Relaxed structures from a DFT study of interstitial Na at the stacking fault (4,1) on (0001) in SiC (P63mc); 4H polytype

They can include metastable forms, forms that only their symmetry keeps from distorting, and reference structures, such as a clean host or a free molecule. Many lattices were held, and may come from another functional. Learned potentials proposed many of the starting structures, and made any amorphous part.

A periodic cell with the fault and a point defect at one site (108 C, 1 Na and 108 Si atoms, charge +1), relaxed in r2SCAN:
217
Lattice="9.2277 -5.3276 0 0 10.6552 0 0 0 22.6585" pbc="T T T"
C 7.592 -2.607 1.845
C 4.711 2.721 1.845
C 1.538 7.878 1.844
C 3.095 -0.011 1.866
C 6.142 0.018 1.882
C 9.217 -0.016 1.881
C 1.538 2.687 1.866
C 7.709 2.663 1.881
C 3.086 5.311 1.881
C 6.161 5.345 1.882
C 9.208 5.316 1.866
C 4.594 7.991 1.882
Si 9.052 -3.45 2.431
Si 3.251 1.878 2.431
Si 1.538 9.564 2.43
Si 4.618 -0.891 2.514
Si 7.666 -0.856 2.515
Si 9.211 1.74 2.515
Si 6.19 1.78 2.515
Si 1.538 4.446 2.514
Si 7.685 4.437 2.514
Si 4.637 4.472 2.515
Si 3.092 7.068 2.515
Si 6.113 7.108 2.515
Na 1.538 0.887 3.163
C 6.144 -3.548 4.4
C 9.2 -3.535 4.425
C 4.611 -0.886 4.405
C 7.682 -0.883 4.4
C 3.104 1.792 4.425
C 6.159 1.78 4.4
C 1.538 4.437 4.404
C 4.621 4.444 4.4
C 7.692 4.441 4.404
C 0 7.095 4.4
C 3.076 7.095 4.4
C 1.538 9.735 4.425
Si 6.147 -1.773 5.041
Si 9.218 -1.764 5.048
Si 4.628 0.891 5.048
Si 7.689 0.888 5.042
Si 9.222 3.538 5.048
Si 3.085 3.563 5.049
Si 6.156 3.554 5.041
Si 1.538 6.211 5.041
Si 4.614 6.216 5.042
Si 7.675 6.218 5.049
Si 3.081 8.866 5.048
Si 1.538 0.888 5.268
C 3.077 -1.777 6.94
C 6.151 -1.776 6.931
C 4.615 0.887 6.94
C 7.69 0.888 6.931
C -0.001 3.553 6.94
C 3.077 3.553 6.94
C 6.152 3.552 6.931
C 9.227 3.55 6.94
C 1.538 6.215 6.931
C 4.614 6.215 6.931
C 7.688 6.215 6.94
C 1.538 0.888 7.056
Si 6.148 -3.55 7.565
Si 9.202 -3.537 7.601
Si 4.616 -0.889 7.567
Si 7.686 -0.886 7.565
Si 3.102 1.791 7.601
Si 6.155 1.777 7.565
Si 1.538 4.442 7.567
Si 4.617 4.442 7.565
Si 7.688 4.438 7.567
Si 0 7.099 7.565
Si 3.076 7.099 7.565
Si 1.538 9.737 7.601
C 6.151 -3.55 9.447
C 4.614 -0.888 9.448
C 7.688 -0.887 9.447
C 6.154 1.777 9.447
C 1.538 4.439 9.448
C 4.616 4.44 9.447
C 7.69 4.44 9.448
C 0.001 7.101 9.447
C 3.076 7.101 9.447
C 9.221 -3.548 9.468
C 3.084 1.78 9.468
C 1.538 9.759 9.468
Si 7.683 -2.66 10.085
Si 3.079 -0.002 10.085
Si 6.152 0.001 10.076
Si 1.538 2.667 10.085
Si 4.622 2.668 10.085
Si 7.692 2.663 10.076
Si -0.001 5.326 10.076
Si 3.077 5.326 10.076
Si 6.153 5.329 10.076
Si 9.225 5.326 10.085
Si 1.538 7.983 10.085
Si 4.613 7.991 10.076
C 4.613 -2.664 11.959
C 7.687 -2.662 11.965
C 0 0 11.964
C 3.077 0 11.964
C 6.152 0.001 11.959
C 1.539 2.665 11.965
C 4.618 2.666 11.965
C 7.692 2.664 11.959
C 0 5.327 11.959
C 3.077 5.327 11.959
C 6.153 5.329 11.959
C 1.539 7.988 11.964
Si 7.69 -4.439 12.587
Si 3.076 -1.777 12.587
Si 6.15 -1.774 12.586
Si 1.539 0.888 12.588
Si 4.615 0.889 12.587
Si 7.69 0.888 12.584
Si -0.001 3.552 12.587
Si 3.078 3.552 12.587
Si 6.155 3.553 12.586
Si 1.539 6.213 12.586
Si 4.615 6.216 12.584
Si 0.001 8.878 12.587
C 7.69 -4.439 14.47
C 3.076 -1.776 14.47
C 6.151 -1.775 14.47
C 1.539 0.888 14.471
C 4.615 0.889 14.47
C 7.69 0.888 14.468
C 0 3.552 14.47
C 3.077 3.552 14.47
C 6.154 3.553 14.47
C 1.539 6.214 14.47
C 4.615 6.216 14.468
C 0.001 8.88 14.47
Si 6.152 -3.551 15.096
Si 1.539 -0.887 15.098
Si 4.614 -0.887 15.097
Si 7.69 -0.888 15.096
Si 0.001 1.776 15.098
Si 3.076 1.776 15.098
Si 6.153 1.777 15.096
Si 1.539 4.439 15.097
Si 4.615 4.44 15.096
Si 7.691 4.44 15.097
Si 0.001 7.104 15.096
Si 3.076 7.104 15.096
C 6.153 -3.551 16.987
C 1.538 -0.887 16.99
C 4.614 -0.887 16.988
C 7.69 -0.888 16.987
C 0.001 1.776 16.99
C 3.076 1.776 16.99
C 6.152 1.776 16.987
C 1.538 4.44 16.988
C 4.614 4.44 16.987
C 7.691 4.44 16.988
C 0.001 7.104 16.987
C 3.076 7.104 16.986
Si 7.69 -4.439 17.612
Si 3.076 -1.775 17.612
Si 6.152 -1.775 17.609
Si 1.538 0.888 17.616
Si 4.614 0.888 17.612
Si 7.69 0.888 17.607
Si 0 3.552 17.612
Si 3.076 3.552 17.612
Si 6.152 3.552 17.609
Si 1.538 6.216 17.609
Si 4.614 6.216 17.607
Si 0 8.88 17.612
C 7.689 -4.439 19.507
C 3.076 -1.776 19.507
C 6.153 -1.776 19.502
C 1.538 0.888 19.514
C 4.615 0.888 19.507
C 7.69 0.888 19.498
C 0 3.553 19.507
C 3.076 3.553 19.507
C 6.151 3.552 19.502
C 1.538 6.217 19.502
C 4.614 6.216 19.498
C -0.001 8.879 19.507
Si 9.225 -3.55 20.125
Si 4.617 -0.889 20.121
Si 7.689 -0.884 20.116
Si 3.078 1.778 20.125
Si 6.155 1.776 20.116
Si 9.225 1.773 20.116
Si 1.538 4.443 20.121
Si 4.615 4.444 20.116
Si 7.687 4.439 20.121
Si 3.078 7.101 20.115
Si 6.148 7.103 20.116
Si 1.538 9.765 20.125
C 9.22 -3.547 22.023
C 4.618 -0.89 22.01
C 7.685 -0.879 22.005
C 3.083 1.78 22.023
C 6.161 1.776 22.005
C 9.223 1.768 22.005
C 1.538 4.445 22.01
C 4.618 4.448 22.005
C 7.685 4.438 22.01
C 3.081 7.096 22.005
C 6.143 7.104 22.005
C 1.538 9.759 22.023
Si 7.666 -2.65 22.607
Si 3.086 -0.005 22.632
Si 6.149 0.005 22.639
Si 9.225 -0.004 22.638
Si 1.538 2.675 22.632
Si 4.638 2.678 22.607
Si 7.695 2.664 22.638
Si 3.079 5.324 22.638
Si 6.154 5.333 22.639
Si 9.218 5.322 22.632
Si 1.538 7.964 22.607
Si 4.609 7.992 22.639

A periodic cell with the fault and a point defect at one site (108 C, 1 Na and 108 Si atoms, charge +1), relaxed in r2SCAN:
217
Lattice="9.2277 -5.3276 0 0 10.6552 0 0 0 22.6585" pbc="T T T"
Si 3.073 0.003 -0.001
C 9.224 -5.325 1.89
C 4.611 -2.662 1.89
C 7.686 -2.661 1.885
C 3.073 0.003 1.898
C 6.149 0.003 1.89
C 9.224 0.003 1.882
C 1.534 2.667 1.89
C 4.611 2.667 1.89
C 7.687 2.667 1.886
C 3.073 5.329 1.886
C 6.149 5.33 1.882
C 1.535 7.993 1.89
Si 9.222 -3.548 2.503
Si 4.613 -0.887 2.508
Si 7.69 -0.885 2.498
Si 3.073 1.781 2.508
Si 6.151 1.78 2.503
Si 9.223 1.775 2.498
Si 1.532 4.445 2.498
Si 4.613 4.445 2.498
Si 7.683 4.443 2.498
Si 3.073 7.103 2.504
Si 6.15 7.103 2.499
Si 1.532 9.768 2.508
C 9.22 -3.547 4.392
C 4.617 -0.889 4.406
C 7.695 -0.885 4.388
C 3.072 1.787 4.406
C 6.152 1.781 4.393
C 9.22 1.771 4.388
C 1.529 4.45 4.388
C 4.615 4.45 4.388
C 7.677 4.443 4.388
C 3.072 7.101 4.393
C 6.152 7.098 4.389
C 1.527 9.766 4.406
Si 6.172 -1.787 4.99
Si 1.524 0.896 5.015
Si 4.62 0.896 5.015
Si 7.684 0.886 5.021
Si 9.2 3.541 4.99
Si 0.001 3.555 5.021
Si 3.072 3.582 4.99
Si 6.143 3.555 5.021
Si 1.531 6.223 5.021
Si 4.613 6.223 5.021
Si 7.688 6.214 5.021
Si 3.072 8.871 5.015
C 6.246 -1.83 6.886
C 1.514 0.902 6.907
C 4.63 0.902 6.907
C 7.677 0.873 6.922
C 9.125 3.498 6.886
C 0.015 3.556 6.923
C 6.128 3.556 6.923
C 3.072 3.668 6.886
C 1.523 6.235 6.923
C 4.62 6.235 6.923
C 7.694 6.201 6.922
C 3.072 8.859 6.907
Si 4.787 -0.987 7.473
Si 3.072 1.983 7.473
Si 1.357 9.668 7.473
Si 9.218 -3.546 7.554
Si 7.724 -0.889 7.557
Si 9.201 1.747 7.557
Si 6.153 1.782 7.555
Si 7.647 4.439 7.557
Si 1.517 4.478 7.557
Si 4.626 4.478 7.557
Si 3.072 7.1 7.555
Si 6.17 7.075 7.557
Na 3.072 0.002 8.201
C 6.154 -3.553 9.443
C 9.225 -3.55 9.444
C 7.692 -0.889 9.443
C 6.146 1.778 9.445
C 9.217 1.774 9.442
C 1.533 4.45 9.442
C 4.61 4.45 9.442
C 7.679 4.439 9.442
C 3.072 7.108 9.445
C 4.637 -0.901 9.468
C 3.072 1.81 9.468
C 1.507 9.755 9.468
Si 7.688 -2.663 10.078
Si 6.162 0.003 10.086
Si 9.224 0.003 10.08
Si 1.526 2.679 10.086
Si 4.617 2.679 10.086
Si 7.683 2.665 10.078
Si 3.072 5.334 10.078
Si 6.148 5.33 10.08
Si 9.209 5.331 10.086
Si 1.527 7.982 10.086
Si 4.616 7.981 10.086
Si 3.071 0.003 10.305
C 9.221 -5.322 11.972
C 7.684 -2.66 11.963
C 6.15 0.005 11.972
C 9.224 0.003 11.964
C 1.53 2.667 11.972
C 4.613 2.667 11.972
C 7.688 2.667 11.963
C 3.072 5.328 11.963
C 6.148 5.33 11.964
C 1.535 7.991 11.972
C 4.609 7.991 11.972
C 3.072 0.003 12.09
Si 7.682 -4.434 12.599
Si 6.148 -1.774 12.599
Si 9.219 -1.771 12.599
Si 1.508 0.906 12.634
Si 4.636 0.906 12.634
Si 7.69 0.894 12.599
Si 3.072 3.555 12.599
Si 6.152 3.557 12.598
Si 9.223 3.554 12.599
Si 1.534 6.213 12.599
Si 4.609 6.213 12.599
Si 3.072 8.852 12.634
C 7.684 -4.435 14.481
C 6.148 -1.773 14.481
C 9.222 -1.773 14.481
C 1.527 0.895 14.501
C 4.618 0.895 14.501
C 7.688 0.892 14.481
C 3.072 3.554 14.481
C 6.15 3.555 14.481
C 9.224 3.554 14.481
C 1.535 6.215 14.481
C 4.61 6.216 14.481
C 3.072 8.873 14.501
Si 6.146 -3.55 15.114
Si 9.217 -3.545 15.123
Si 4.613 -0.887 15.122
Si 7.686 -0.884 15.114
Si 3.072 1.782 15.122
Si 6.155 1.783 15.123
Si 9.226 1.778 15.114
Si 1.533 4.441 15.114
Si 4.611 4.441 15.114
Si 7.687 4.444 15.114
Si 3.072 7.098 15.123
Si 1.531 9.768 15.122
C 6.147 -3.549 17.002
C 9.221 -3.547 17.007
C 1.534 -0.885 17.006
C 4.611 -0.885 17.006
C 7.686 -0.884 17.002
C 3.072 1.779 17.006
C 6.151 1.78 17.007
C 9.225 1.778 17.002
C 1.534 4.441 17.002
C 4.611 4.441 17.002
C 7.687 4.443 17.002
C 3.072 7.103 17.007
Si 7.685 -4.437 17.633
Si 3.072 -1.774 17.634
Si 6.148 -1.773 17.632
Si 9.223 -1.772 17.633
Si 1.533 0.891 17.633
Si 4.611 0.891 17.634
Si 7.688 0.891 17.633
Si 3.073 3.555 17.632
Si 6.15 3.556 17.633
Si 9.224 3.554 17.632
Si 1.534 6.217 17.633
Si 4.611 6.217 17.632
C 7.686 -4.437 19.521
C 3.073 -1.773 19.522
C 6.148 -1.773 19.521
C 9.224 -1.773 19.521
C 1.535 0.891 19.522
C 4.611 0.891 19.522
C 7.687 0.891 19.521
C 3.073 3.554 19.521
C 6.149 3.555 19.521
C 9.225 3.554 19.521
C 1.534 6.217 19.521
C 4.611 6.218 19.521
Si 6.148 -3.549 20.142
Si 9.224 -3.549 20.142
Si 1.535 -0.885 20.143
Si 4.61 -0.885 20.143
Si 7.686 -0.885 20.142
Si 3.073 1.778 20.143
Si 6.149 1.779 20.142
Si 9.225 1.779 20.142
Si 1.534 4.442 20.142
Si 4.61 4.442 20.142
Si 7.687 4.443 20.142
Si 3.072 7.106 20.142
C 6.148 -3.549 22.027
C 9.225 -3.549 22.028
C 1.535 -0.885 22.03
C 4.61 -0.885 22.03
C 7.686 -0.885 22.027
C 3.073 1.778 22.03
C 6.149 1.778 22.028
C 9.225 1.779 22.027
C 1.535 4.441 22.027
C 4.611 4.441 22.027
C 7.687 4.442 22.027
C 3.073 7.106 22.028
Si 9.225 0.002 22.649
Si 6.149 5.33 22.649
Si 9.225 -5.325 22.653
Si 4.61 -2.661 22.653
Si 7.686 -2.661 22.651
Si 6.149 0.003 22.653
Si 1.535 2.666 22.653
Si 4.611 2.666 22.653
Si 7.687 2.666 22.651
Si 3.073 5.33 22.651
Si 1.535 7.994 22.653

A periodic cell with the fault and a point defect at one site (108 C, 1 Na and 108 Si atoms, charge +1), relaxed in r2SCAN:
217
Lattice="9.2277 -5.3276 0 0 10.6552 0 0 0 22.6585" pbc="T T T"
C 4.614 -2.663 1.888
C 7.69 -2.663 1.889
C 0 0 1.89
C 3.076 0 1.89
C 6.152 0 1.888
C 1.538 2.664 1.89
C 4.614 2.664 1.889
C 7.689 2.664 1.888
C 0 5.329 1.888
C 3.076 5.328 1.888
C 6.152 5.328 1.888
C 1.538 7.992 1.889
Si 6.152 -3.552 2.505
Si 1.538 -0.888 2.507
Si 4.615 -0.888 2.505
Si 7.691 -0.887 2.504
Si 0 1.776 2.507
Si 3.076 1.776 2.507
Si 6.152 1.775 2.505
Si 1.538 4.441 2.505
Si 4.613 4.441 2.504
Si 7.689 4.44 2.505
Si -0.001 7.104 2.505
Si 3.077 7.104 2.505
C 1.538 -0.888 4.397
C 4.617 -0.889 4.395
C 7.692 -0.886 4.392
C 0 1.776 4.397
C 3.076 1.776 4.397
C 6.152 1.774 4.392
C 9.226 1.777 4.392
C 1.538 4.444 4.395
C 4.612 4.441 4.392
C 7.686 4.438 4.395
C 3.078 7.105 4.392
C 6.152 7.102 4.392
Si 3.078 -1.776 5.015
Si 6.159 -1.779 5.012
Si 1.538 0.888 5.021
Si 4.615 0.887 5.015
Si 7.69 0.888 5.019
Si 6.145 3.548 5.012
Si 0.001 3.554 5.015
Si 3.075 3.554 5.015
Si 9.226 3.552 5.015
Si 1.538 6.224 5.012
Si 4.614 6.216 5.019
Si 7.688 6.214 5.015
C 3.083 -1.775 6.913
C 6.169 -1.785 6.906
C 1.538 0.888 6.918
C 4.617 0.882 6.913
C 7.69 0.888 6.918
C 6.134 3.542 6.906
C 0.004 3.558 6.913
C 3.072 3.558 6.913
C 9.22 3.553 6.913
C 1.538 6.236 6.906
C 4.614 6.216 6.918
C 7.687 6.21 6.913
Si 9.223 -3.548 7.524
Si 4.637 -0.901 7.499
Si 7.696 -0.886 7.536
Si 3.081 1.779 7.524
Si 6.149 1.77 7.536
Si 9.223 1.782 7.536
Si 4.607 4.441 7.536
Si 7.666 4.427 7.498
Si 1.538 4.467 7.499
Si 3.08 7.109 7.536
Si 6.154 7.098 7.536
Si 1.538 9.762 7.523
C 9.206 -3.539 9.411
C 4.712 -0.944 9.391
C 7.708 -0.886 9.431
C 3.098 1.789 9.411
C 6.143 1.76 9.431
C 9.218 1.792 9.431
C 4.595 4.441 9.431
C 7.592 4.383 9.391
C 1.538 4.553 9.392
C 3.086 7.12 9.431
C 6.16 7.087 9.431
C 1.538 9.743 9.411
Si 3.255 -0.103 9.984
Si 1.538 2.87 9.985
Si 9.049 5.225 9.984
Si 7.684 -2.66 10.063
Si 6.191 -0.003 10.066
Si 9.212 0.036 10.066
Si 7.667 2.633 10.066
Si 4.62 2.668 10.063
Si 6.113 5.324 10.066
Si 3.092 5.363 10.066
Si 1.538 7.985 10.063
Si 4.636 7.96 10.066
Na 1.538 0.887 10.703
C 4.62 -2.667 11.952
C 7.691 -2.664 11.954
C 3.103 -0.015 11.977
C 6.158 -0.003 11.952
C 1.538 2.695 11.977
C 4.612 2.663 11.954
C 7.684 2.661 11.952
C 0 5.335 11.952
C 3.076 5.335 11.952
C 6.146 5.325 11.952
C 9.201 5.313 11.977
C 1.538 7.994 11.954
Si 6.155 -1.777 12.587
Si 9.22 -1.763 12.595
Si 4.628 0.889 12.595
Si 7.69 0.889 12.588
Si 9.221 3.539 12.595
Si 3.084 3.564 12.595
Si 6.149 3.551 12.587
Si 1.538 6.22 12.587
Si 4.614 6.216 12.588
Si 7.675 6.217 12.595
Si 3.082 8.867 12.595
Si 1.538 0.888 12.81
C 7.688 -4.437 14.48
C 6.15 -1.775 14.472
C 9.225 -1.775 14.48
C 4.616 0.891 14.48
C 7.69 0.888 14.471
C 3.079 3.553 14.48
C 6.153 3.553 14.472
C 1.538 6.214 14.472
C 4.614 6.216 14.471
C 0.001 8.877 14.48
C 3.075 8.877 14.48
C 1.538 0.888 14.595
Si 6.148 -3.549 15.112
Si 9.202 -3.536 15.147
Si 4.615 -0.888 15.113
Si 7.686 -0.885 15.112
Si 3.102 1.791 15.147
Si 6.156 1.778 15.112
Si 1.538 4.441 15.113
Si 4.618 4.443 15.112
Si 7.689 4.44 15.113
Si 0 7.099 15.112
Si 3.076 7.099 15.112
Si 1.538 9.738 15.147
C 6.15 -3.551 16.999
C 9.221 -3.547 17.019
C 4.613 -0.887 17
C 7.688 -0.887 16.999
C 3.083 1.78 17.019
C 6.153 1.777 16.999
C 1.538 4.439 17
C 4.615 4.441 16.999
C 7.691 4.44 17
C 0 7.102 16.999
C 3.076 7.102 16.999
C 1.538 9.76 17.019
Si 6.151 -1.775 17.632
Si 9.226 -1.77 17.639
Si 1.538 0.888 17.64
Si 4.62 0.887 17.639
Si 7.69 0.888 17.632
Si 9.224 3.548 17.639
Si 3.078 3.558 17.639
Si 6.152 3.552 17.632
Si 1.538 6.215 17.632
Si 4.614 6.216 17.632
Si 7.684 6.215 17.639
Si 3.08 8.875 17.639
C 3.078 -1.776 19.523
C 6.152 -1.776 19.52
C 1.538 0.888 19.524
C 4.616 0.887 19.523
C 7.69 0.888 19.519
C 0 3.554 19.523
C 3.076 3.554 19.523
C 6.152 3.552 19.52
C 9.226 3.551 19.523
C 1.538 6.216 19.52
C 4.614 6.216 19.519
C 7.688 6.215 19.523
Si 6.151 -3.551 20.145
Si 1.538 -0.889 20.146
Si 4.615 -0.888 20.146
Si 7.689 -0.887 20.145
Si -0.001 1.777 20.146
Si 3.077 1.777 20.146
Si 6.153 1.776 20.145
Si 1.538 4.441 20.146
Si 4.614 4.441 20.145
Si 7.689 4.439 20.146
Si 0 7.103 20.145
Si 3.076 7.103 20.145
C 6.152 -3.551 22.028
C 1.538 -0.888 22.028
C 4.614 -0.888 22.029
C 7.69 -0.887 22.028
C 0 1.776 22.029
C 3.076 1.776 22.028
C 6.152 1.776 22.028
C 1.538 4.44 22.028
C 4.614 4.44 22.028
C 7.69 4.44 22.029
C 0 7.104 22.028
C 3.076 7.104 22.028
Si 4.614 -2.663 22.655
Si 7.69 -2.663 22.655
Si 0 0 22.656
Si 3.076 0 22.656
Si 6.152 0 22.655
Si 1.538 2.664 22.656
Si 4.614 2.664 22.655
Si 7.69 2.664 22.655
Si 0 5.328 22.655
Si 3.076 5.328 22.655
Si 6.152 5.328 22.655
Si 1.538 7.992 22.655

A periodic cell with the fault and a point defect at one site (108 C, 1 Na and 108 Si atoms, charge +1), relaxed in r2SCAN:
217
Lattice="9.2277 -5.3276 0 0 10.6552 0 0 0 22.6585" pbc="T T T"
Si 7.688 -2.663 0.005
Si 0 0 0.005
Si 3.076 -0.001 0.006
Si 6.153 0 0.005
Si 9.226 0.001 0.005
Si 1.537 2.664 0.006
Si 4.615 2.664 0.006
Si 7.692 2.665 0.005
Si 3.076 5.328 0.005
Si 6.154 5.328 0.005
Si 1.538 7.99 0.005
Si 4.614 7.989 0.005
C 4.615 -2.665 1.894
C 7.69 -2.663 1.894
C 0.001 0 1.894
C 3.077 0 1.895
C 6.153 0 1.894
C 1.538 2.664 1.895
C 4.615 2.664 1.895
C 7.692 2.665 1.894
C 0 5.328 1.894
C 3.077 5.328 1.894
C 6.153 5.328 1.894
C 1.539 7.991 1.894
Si 6.153 -3.552 2.514
Si 1.538 -0.888 2.514
Si 4.615 -0.888 2.514
Si 7.69 -0.888 2.514
Si 0 1.776 2.514
Si 3.077 1.776 2.514
Si 6.153 1.776 2.514
Si 1.538 4.441 2.514
Si 4.615 4.44 2.514
Si 7.691 4.44 2.514
Si 0.001 7.104 2.514
Si 3.077 7.103 2.514
C 6.153 -3.552 4.4
C 1.539 -0.888 4.399
C 4.616 -0.888 4.399
C 7.691 -0.888 4.4
C 0.001 1.775 4.399
C 3.077 1.776 4.4
C 6.153 1.775 4.399
C 1.54 4.44 4.399
C 4.615 4.44 4.399
C 7.691 4.439 4.4
C 0.001 7.104 4.4
C 3.077 7.104 4.4
Si 7.69 -4.44 5.024
Si 3.077 -1.774 5.023
Si 6.154 -1.776 5.024
Si 1.539 0.888 5.024
Si 4.615 0.888 5.024
Si 7.692 0.888 5.024
Si 0.003 3.551 5.023
Si 3.077 3.552 5.024
Si 6.152 3.551 5.023
Si 1.539 6.216 5.024
Si 4.615 6.216 5.024
Si 0.001 8.879 5.024
C 3.077 -1.771 6.916
C 6.155 -1.776 6.919
C 1.539 0.888 6.918
C 4.615 0.888 6.918
C 7.693 0.886 6.919
C 0.006 3.549 6.916
C 6.149 3.549 6.916
C 3.077 3.552 6.918
C 9.226 3.551 6.919
C 1.54 6.218 6.919
C 4.614 6.218 6.919
C 7.689 6.214 6.919
Si 6.153 -3.552 7.537
Si 1.537 -0.888 7.531
Si 4.617 -0.887 7.531
Si 7.698 -0.892 7.529
Si 0 1.774 7.531
Si 3.077 1.776 7.536
Si 6.154 1.774 7.531
Si 1.541 4.442 7.531
Si 4.614 4.442 7.531
Si 7.684 4.436 7.529
Si 0.001 7.103 7.537
Si 3.077 7.112 7.529
C 6.153 -3.552 9.43
C 9.226 -3.558 9.424
C 4.622 -0.887 9.424
C 7.708 -0.897 9.418
C 3.077 1.776 9.429
C 6.155 1.77 9.424
C 1.543 4.445 9.424
C 4.61 4.445 9.424
C 7.673 4.43 9.418
C 0.001 7.104 9.43
C 3.077 7.123 9.418
C 1.531 9.768 9.424
Si 4.62 -2.658 10.05
Si 7.693 -2.67 10.05
Si 3.077 -0.005 10.037
Si 6.176 -0.013 10.014
Si 1.534 2.666 10.037
Si 4.619 2.666 10.037
Si 7.688 2.657 10.049
Si 0.008 5.329 10.05
Si 6.145 5.329 10.05
Si 9.205 5.314 10.014
Si 3.077 5.355 10.014
Si 1.534 7.997 10.05
C 7.699 -2.68 11.946
C 4.624 -2.648 11.946
C 6.25 -0.056 11.906
C 3.076 -0.024 11.925
C 7.682 2.647 11.946
C 1.517 2.676 11.925
C 4.635 2.676 11.925
C 0.019 5.328 11.946
C 6.133 5.328 11.946
C 9.13 5.272 11.907
C 3.076 5.441 11.906
C 1.528 8.007 11.946
Si 1.36 0.785 12.498
Si 4.793 0.785 12.497
Si 3.076 3.758 12.498
Si 6.175 -1.807 12.58
Si 9.223 -1.773 12.578
Si 7.729 0.884 12.58
Si 9.205 3.52 12.58
Si 6.157 3.555 12.578
Si 7.651 6.212 12.58
Si 1.522 6.251 12.58
Si 4.63 6.251 12.58
Si 3.076 8.873 12.578
Na 3.077 1.776 13.22
C 3.076 -1.773 14.469
C 6.159 -1.78 14.465
C 1.511 0.872 14.489
C 4.641 0.872 14.489
C 7.696 0.884 14.465
C 6.148 3.55 14.469
C 9.221 3.548 14.465
C 0.003 3.55 14.469
C 3.076 3.582 14.489
C 1.538 6.224 14.466
C 4.614 6.223 14.465
C 7.683 6.211 14.465
Si 6.152 -3.552 15.106
Si 9.213 -3.553 15.113
Si 4.623 -0.899 15.113
Si 7.695 -0.89 15.106
Si 6.166 1.774 15.113
Si 7.685 4.437 15.105
Si 1.533 4.453 15.113
Si 4.619 4.453 15.113
Si 0 7.103 15.106
Si 3.076 7.109 15.105
Si 1.529 9.755 15.113
Si 3.076 1.776 15.329
C 6.152 -3.552 16.994
C 9.227 -3.551 17.004
C 4.614 -0.89 17.003
C 7.69 -0.888 16.996
C 6.153 1.776 17.004
C 1.537 4.44 17.004
C 4.615 4.44 17.004
C 7.69 4.439 16.995
C 0 7.103 16.994
C 3.076 7.103 16.995
C 1.538 9.765 17.003
C 3.076 1.775 17.116
Si 6.154 -1.778 17.634
Si 9.225 -1.774 17.637
Si 7.693 0.887 17.633
Si 9.225 3.549 17.633
Si 6.154 3.553 17.637
Si 1.537 6.219 17.633
Si 4.615 6.218 17.633
Si 7.686 6.214 17.633
Si 3.076 8.876 17.637
Si 1.513 0.873 17.669
Si 4.639 0.873 17.669
Si 3.076 3.58 17.669
C 3.076 -1.776 19.524
C 6.153 -1.777 19.521
C 1.531 0.883 19.541
C 4.62 0.883 19.542
C 7.691 0.887 19.521
C 0 3.551 19.524
C 3.076 3.559 19.542
C 6.151 3.551 19.524
C 9.227 3.55 19.52
C 1.538 6.216 19.521
C 4.614 6.216 19.521
C 7.689 6.214 19.521
Si 6.152 -3.552 20.149
Si 7.69 -0.888 20.15
Si 7.69 4.439 20.149
Si 0 7.103 20.148
Si 3.076 7.103 20.15
Si 9.222 -3.551 20.157
Si 4.616 -0.894 20.157
Si 3.076 1.775 20.158
Si 6.157 1.777 20.157
Si 1.534 4.443 20.157
Si 4.618 4.443 20.157
Si 1.536 9.761 20.156
C 6.152 -3.552 22.03
C 9.226 -3.551 22.035
C 4.614 -0.89 22.035
C 7.69 -0.888 22.031
C 3.076 1.776 22.036
C 6.154 1.777 22.035
C 1.536 4.441 22.035
C 4.616 4.441 22.035
C 7.691 4.44 22.031
C 0 7.104 22.03
C 3.076 7.103 22.031
C 1.538 9.765 22.035
